Relaxed point defects in YNi4Sb2 (I4/mcm)

Each is one defect in a periodic cell, named by the atoms that it adds and removes. Nearby atoms may have rearranged, and its site needn't be the most stable one. Unless it was free, the lattice is the bulk crystal's, which may come from another functional.

One interstitial C atom (CNi8Sb4Y2), relaxed in r2SCAN with the lattice free:
15
Lattice="7.5546 -7.8524 -0.0002 15.1843 -7.774 0 11.3319 -11.7788 3.8243" pbc="T T T"
Sb 14.061 -10.367 0.004
Sb 10.195 -9.121 0.004
Sb 12.587 -6.741 0.004
Sb 8.83 -5.191 0.004
C 5.252 -4.426 0.004
Ni 17.885 -14.651 1.28
Ni 14.039 -12.978 1.272
Ni 16.319 -10.671 1.253
Ni 12.441 -8.983 1.312
Y 11.384 -11.813 1.834
Y 7.607 -7.886 1.999
Ni 16.219 -12.91 2.521
Ni 21.662 -18.578 2.553
Ni 17.816 -16.904 2.561
Ni 20.096 -14.597 2.58
